Relaxed structures from a DFT study of RuO4 adsorbed on bare Ru(0001)

They can include metastable forms and reference structures, such as a clean host or a free molecule. Learned potentials proposed many of the starting structures, and made any amorphous part.

A slab (O4Ru65), relaxed in r2SCAN+rVV10 with the first 32 atoms held:
69
Lattice="10.788 0 0 -5.394 9.3427 0 0 0 23" pbc="T T F"
Ru 0 1.557 5
Ru 2.697 1.557 5
Ru 5.394 1.557 5
Ru 8.091 1.557 5
Ru -1.349 3.893 5
Ru 1.349 3.893 5
Ru 4.045 3.893 5
Ru 6.743 3.893 5
Ru -2.697 6.229 5
Ru 0 6.229 5
Ru 2.697 6.229 5
Ru 5.394 6.229 5
Ru -4.045 8.564 5
Ru -1.349 8.564 5
Ru 1.349 8.564 5
Ru 4.045 8.564 5
Ru 1.349 0.779 7.126
Ru 4.045 0.779 7.126
Ru 6.743 0.779 7.126
Ru 9.44 0.779 7.126
Ru 0 3.114 7.126
Ru 2.697 3.114 7.126
Ru 5.394 3.114 7.126
Ru 8.091 3.114 7.126
Ru -1.349 5.45 7.126
Ru 1.349 5.45 7.126
Ru 4.045 5.45 7.126
Ru 6.743 5.45 7.126
Ru -2.697 7.786 7.126
Ru 0 7.786 7.126
Ru 2.697 7.786 7.126
Ru 5.394 7.786 7.126
Ru 0.006 1.536 9.238
Ru 8.076 1.54 9.222
Ru -1.361 3.899 9.233
Ru 1.382 3.903 9.198
Ru 4.048 3.892 9.243
Ru 6.751 3.882 9.243
Ru -0.002 6.226 9.25
Ru 2.707 6.22 9.242
Ru -1.346 8.558 9.248
Ru 4.047 8.562 9.245
Ru 2.7 1.549 9.25
Ru 5.407 1.539 9.264
Ru -2.673 6.223 9.259
Ru 5.396 6.219 9.269
Ru -4.036 8.571 9.259
Ru 1.344 8.572 9.266
Ru 4.037 0.768 11.294
Ru 2.712 3.115 11.281
Ru 5.344 3.117 11.285
Ru 0.064 3.152 11.254
Ru 4.027 5.437 11.293
Ru 6.724 5.44 11.286
Ru 1.363 5.455 11.279
Ru 2.676 7.732 11.285
Ru -2.687 7.787 11.3
Ru -0.015 7.776 11.299
Ru 5.375 7.763 11.286
Ru 9.488 0.688 11.382
Ru 1.322 0.766 11.395
Ru 6.718 0.763 11.351
Ru 8.043 3.196 11.388
Ru -1.37 5.429 11.402
O 8.198 1.614 12.691
O -0.011 0.802 12.95
O -1.992 4.246 12.954
Ru -0.855 2.608 13.414
O 0.022 3.101 14.743

A slab (O4Ru65), relaxed in r2SCAN+rVV10 with the first 32 atoms held:
69
Lattice="10.788 0 0 -5.394 9.3427 0 0 0 23" pbc="T T F"
Ru 0 1.557 5
Ru 2.697 1.557 5
Ru 5.394 1.557 5
Ru 8.091 1.557 5
Ru -1.349 3.893 5
Ru 1.349 3.893 5
Ru 4.045 3.893 5
Ru 6.743 3.893 5
Ru -2.697 6.229 5
Ru 0 6.229 5
Ru 2.697 6.229 5
Ru 5.394 6.229 5
Ru -4.045 8.564 5
Ru -1.349 8.564 5
Ru 1.349 8.564 5
Ru 4.045 8.564 5
Ru 1.349 0.779 7.126
Ru 4.045 0.779 7.126
Ru 6.743 0.779 7.126
Ru 9.44 0.779 7.126
Ru 0 3.114 7.126
Ru 2.697 3.114 7.126
Ru 5.394 3.114 7.126
Ru 8.091 3.114 7.126
Ru -1.349 5.45 7.126
Ru 1.349 5.45 7.126
Ru 4.045 5.45 7.126
Ru 6.743 5.45 7.126
Ru -2.697 7.786 7.126
Ru 0 7.786 7.126
Ru 2.697 7.786 7.126
Ru 5.394 7.786 7.126
Ru 5.388 1.56 9.247
Ru 1.365 3.897 9.195
Ru -2.702 6.233 9.247
Ru 4.05 8.548 9.195
Ru -0.008 1.562 9.282
Ru 2.705 1.561 9.267
Ru 8.105 1.551 9.254
Ru -1.336 3.884 9.254
Ru 4.053 3.874 9.26
Ru 6.752 3.887 9.251
Ru 0.013 6.226 9.251
Ru 2.683 6.237 9.27
Ru 5.414 6.232 9.26
Ru -4.045 8.556 9.267
Ru -1.341 8.56 9.25
Ru 1.358 8.554 9.251
Ru 4.061 0.793 11.294
Ru 6.701 0.798 11.285
Ru 2.805 3.073 11.346
Ru 5.387 3.112 11.294
Ru 8.118 3.099 11.307
Ru 4.086 5.427 11.274
Ru -1.386 5.476 11.285
Ru 6.741 5.458 11.294
Ru 5.484 7.713 11.346
Ru -2.702 7.765 11.294
Ru 0.043 7.761 11.3
Ru 1.385 0.758 11.369
Ru 9.399 0.818 11.381
Ru -0.054 3.13 11.381
Ru 1.352 5.542 11.352
Ru 2.62 7.737 11.352
O 1.442 3.938 12.48
O 4.053 8.461 12.48
O 1.152 0.891 13.355
Ru -0.4 1.789 13.461
O 9.349 2.391 14.615

A slab (O4Ru65), relaxed in rev-vdW-DF2 with the first 32 atoms held:
69
Lattice="10.8452 0 0 -5.4226 9.3922 0 0 0 23.1219" pbc="T T F"
Ru 0 1.565 5.027
Ru 2.711 1.565 5.027
Ru 5.423 1.565 5.027
Ru 8.134 1.565 5.027
Ru -1.356 3.914 5.027
Ru 1.356 3.914 5.027
Ru 4.066 3.914 5.027
Ru 6.779 3.914 5.027
Ru -2.711 6.262 5.027
Ru 0 6.262 5.027
Ru 2.711 6.262 5.027
Ru 5.423 6.262 5.027
Ru -4.066 8.609 5.027
Ru -1.356 8.609 5.027
Ru 1.356 8.609 5.027
Ru 4.066 8.609 5.027
Ru 1.356 0.783 7.164
Ru 4.066 0.783 7.164
Ru 6.779 0.783 7.164
Ru 9.49 0.783 7.164
Ru 0 3.131 7.164
Ru 2.711 3.131 7.164
Ru 5.423 3.131 7.164
Ru 8.134 3.131 7.164
Ru -1.356 5.479 7.164
Ru 1.356 5.479 7.164
Ru 4.066 5.479 7.164
Ru 6.779 5.479 7.164
Ru -2.711 7.827 7.164
Ru 0 7.827 7.164
Ru 2.711 7.827 7.164
Ru 5.423 7.827 7.164
Ru 1.388 3.924 9.247
Ru 0.005 1.546 9.285
Ru 5.434 1.549 9.312
Ru 2.713 1.557 9.3
Ru 8.12 1.551 9.273
Ru -1.368 3.919 9.281
Ru 4.069 3.912 9.29
Ru 6.785 3.904 9.291
Ru -2.689 6.257 9.307
Ru -0.004 6.259 9.299
Ru 2.719 6.255 9.29
Ru 5.425 6.254 9.314
Ru -4.058 8.616 9.307
Ru -1.355 8.604 9.295
Ru 1.351 8.617 9.314
Ru 4.067 8.608 9.293
Ru 2.725 3.132 11.341
Ru 5.371 3.137 11.347
Ru 0.063 3.168 11.315
Ru 1.369 5.484 11.34
Ru 6.756 5.472 11.345
Ru 2.691 7.773 11.347
Ru 5.403 7.8 11.345
Ru 9.54 0.695 11.441
Ru 4.06 0.771 11.356
Ru 6.749 0.766 11.413
Ru 8.087 3.213 11.446
Ru 4.051 5.468 11.352
Ru -2.702 7.83 11.362
Ru -0.015 7.82 11.36
Ru 1.327 0.773 11.455
Ru -1.376 5.455 11.461
O 8.224 1.613 12.745
O -0.008 0.808 13.019
O -2.002 4.272 13.023
Ru -0.863 2.622 13.482
O 0.036 3.128 14.809

A slab (O4Ru65), relaxed in vdW-DF2 with the first 32 atoms held:
69
Lattice="11.1785 0 0 -5.5893 9.6809 0 0 0 23.8326" pbc="T T F"
Ru 0 1.613 5.181
Ru 2.795 1.613 5.181
Ru 5.589 1.613 5.181
Ru 8.384 1.613 5.181
Ru -1.398 4.034 5.181
Ru 1.398 4.034 5.181
Ru 4.191 4.034 5.181
Ru 6.987 4.034 5.181
Ru -2.795 6.455 5.181
Ru 0 6.455 5.181
Ru 2.795 6.455 5.181
Ru 5.589 6.455 5.181
Ru -4.191 8.874 5.181
Ru -1.398 8.874 5.181
Ru 1.398 8.874 5.181
Ru 4.191 8.874 5.181
Ru 1.398 0.807 7.384
Ru 4.191 0.807 7.384
Ru 6.987 0.807 7.384
Ru 9.782 0.807 7.384
Ru 0 3.227 7.384
Ru 2.795 3.227 7.384
Ru 5.589 3.227 7.384
Ru 8.384 3.227 7.384
Ru -1.398 5.647 7.384
Ru 1.398 5.647 7.384
Ru 4.191 5.647 7.384
Ru 6.987 5.647 7.384
Ru -2.795 8.068 7.384
Ru 0 8.068 7.384
Ru 2.795 8.068 7.384
Ru 5.589 8.068 7.384
Ru 1.438 4.042 9.518
Ru -0.008 1.603 9.58
Ru 2.783 1.6 9.59
Ru 5.589 1.603 9.591
Ru 8.375 1.61 9.574
Ru -1.418 4.02 9.586
Ru 4.202 4.032 9.58
Ru 7 4.012 9.589
Ru -2.796 6.447 9.584
Ru -0.008 6.444 9.586
Ru 2.799 6.446 9.574
Ru 5.596 6.447 9.59
Ru -4.184 8.883 9.589
Ru -1.398 8.868 9.572
Ru 1.393 8.873 9.588
Ru 4.19 8.876 9.588
Ru 4.187 0.79 11.704
Ru 2.832 3.231 11.686
Ru 0.086 3.309 11.659
Ru 5.556 3.26 11.698
Ru 4.188 5.643 11.695
Ru 6.985 5.639 11.697
Ru -1.421 5.662 11.712
Ru 1.416 5.661 11.676
Ru 2.799 8.002 11.688
Ru 5.584 8.02 11.688
Ru -2.785 8.075 11.702
Ru -0.001 8.079 11.705
Ru 6.823 0.706 11.761
Ru 9.857 0.728 11.802
Ru 1.334 0.805 11.806
Ru 8.409 3.34 11.914
O 8.243 1.449 12.866
O -0.036 0.995 13.507
O -1.981 3.727 13.819
Ru -0.327 2.882 14.047
O 0.869 3.551 15.081

A slab (O4Ru65), relaxed in rev-vdW-DF2 with the first 32 atoms held:
69
Lattice="10.8452 0 0 -5.4226 9.3922 0 0 0 23.1219" pbc="T T F"
Ru 0 1.565 5.027
Ru 2.711 1.565 5.027
Ru 5.423 1.565 5.027
Ru 8.134 1.565 5.027
Ru -1.356 3.914 5.027
Ru 1.356 3.914 5.027
Ru 4.066 3.914 5.027
Ru 6.779 3.914 5.027
Ru -2.711 6.262 5.027
Ru 0 6.262 5.027
Ru 2.711 6.262 5.027
Ru 5.423 6.262 5.027
Ru -4.066 8.609 5.027
Ru -1.356 8.609 5.027
Ru 1.356 8.609 5.027
Ru 4.066 8.609 5.027
Ru 1.356 0.783 7.164
Ru 4.066 0.783 7.164
Ru 6.779 0.783 7.164
Ru 9.49 0.783 7.164
Ru 0 3.131 7.164
Ru 2.711 3.131 7.164
Ru 5.423 3.131 7.164
Ru 8.134 3.131 7.164
Ru -1.356 5.479 7.164
Ru 1.356 5.479 7.164
Ru 4.066 5.479 7.164
Ru 6.779 5.479 7.164
Ru -2.711 7.827 7.164
Ru 0 7.827 7.164
Ru 2.711 7.827 7.164
Ru 5.423 7.827 7.164
Ru 1.371 3.918 9.246
Ru 4.071 8.594 9.246
Ru -0.007 1.57 9.33
Ru 2.717 1.568 9.314
Ru 5.417 1.567 9.294
Ru 8.146 1.56 9.301
Ru -1.345 3.906 9.301
Ru 4.073 3.896 9.306
Ru 6.787 3.909 9.299
Ru -2.716 6.266 9.294
Ru 0.011 6.259 9.298
Ru 2.696 6.27 9.317
Ru 5.441 6.265 9.306
Ru -4.067 8.604 9.314
Ru -1.35 8.607 9.298
Ru 1.364 8.601 9.298
Ru 6.734 0.803 11.347
Ru -1.395 5.507 11.347
Ru 4.107 5.455 11.335
Ru 1.391 0.762 11.437
Ru 4.082 0.794 11.354
Ru 9.445 0.82 11.44
Ru 2.818 3.091 11.404
Ru 5.417 3.131 11.354
Ru 8.159 3.116 11.368
Ru -0.055 3.151 11.44
Ru 6.775 5.484 11.354
Ru 1.358 5.568 11.411
Ru -2.714 7.809 11.354
Ru 0.041 7.803 11.359
Ru 2.635 7.781 11.411
Ru 5.511 7.755 11.404
O 1.45 3.959 12.548
O 4.075 8.506 12.548
O 1.152 0.901 13.419
Ru -0.414 1.803 13.527
O 9.387 2.405 14.694

A slab (O4Ru65), relaxed in vdW-DF2 with the first 32 atoms held:
69
Lattice="11.1785 0 0 -5.5893 9.6809 0 0 0 23.8326" pbc="T T F"
Ru 0 1.613 5.181
Ru 2.795 1.613 5.181
Ru 5.589 1.613 5.181
Ru 8.384 1.613 5.181
Ru -1.398 4.034 5.181
Ru 1.398 4.034 5.181
Ru 4.191 4.034 5.181
Ru 6.987 4.034 5.181
Ru -2.795 6.455 5.181
Ru 0 6.455 5.181
Ru 2.795 6.455 5.181
Ru 5.589 6.455 5.181
Ru -4.191 8.874 5.181
Ru -1.398 8.874 5.181
Ru 1.398 8.874 5.181
Ru 4.191 8.874 5.181
Ru 1.398 0.807 7.384
Ru 4.191 0.807 7.384
Ru 6.987 0.807 7.384
Ru 9.782 0.807 7.384
Ru 0 3.227 7.384
Ru 2.795 3.227 7.384
Ru 5.589 3.227 7.384
Ru 8.384 3.227 7.384
Ru -1.398 5.647 7.384
Ru 1.398 5.647 7.384
Ru 4.191 5.647 7.384
Ru 6.987 5.647 7.384
Ru -2.795 8.068 7.384
Ru 0 8.068 7.384
Ru 2.795 8.068 7.384
Ru 5.589 8.068 7.384
Ru 1.41 4.038 9.524
Ru 4.195 8.861 9.524
Ru -0.011 1.62 9.626
Ru 2.801 1.618 9.602
Ru 5.581 1.616 9.577
Ru 8.397 1.608 9.586
Ru -1.385 4.025 9.586
Ru 4.195 4.013 9.591
Ru 6.996 4.028 9.584
Ru -2.801 6.46 9.577
Ru 0.013 6.452 9.585
Ru 2.775 6.466 9.606
Ru 5.609 6.461 9.591
Ru -4.192 8.866 9.602
Ru -1.391 8.871 9.585
Ru 1.406 8.865 9.585
Ru 4.212 0.822 11.701
Ru 6.938 0.832 11.69
Ru 5.582 3.226 11.7
Ru 8.409 3.213 11.708
Ru 4.239 5.621 11.674
Ru -1.443 5.677 11.69
Ru 6.984 5.654 11.7
Ru -2.798 8.042 11.701
Ru 0.049 8.039 11.709
Ru 1.443 0.78 11.782
Ru 9.736 0.866 11.805
Ru -0.073 3.237 11.805
Ru 2.93 3.173 11.76
Ru 1.398 5.757 11.765
Ru 2.7 8.013 11.765
Ru 5.704 7.977 11.76
O 1.503 4.084 12.876
O 4.202 8.758 12.876
O 1.196 0.922 13.821
Ru -0.387 1.837 13.976
O 9.736 2.446 15.166
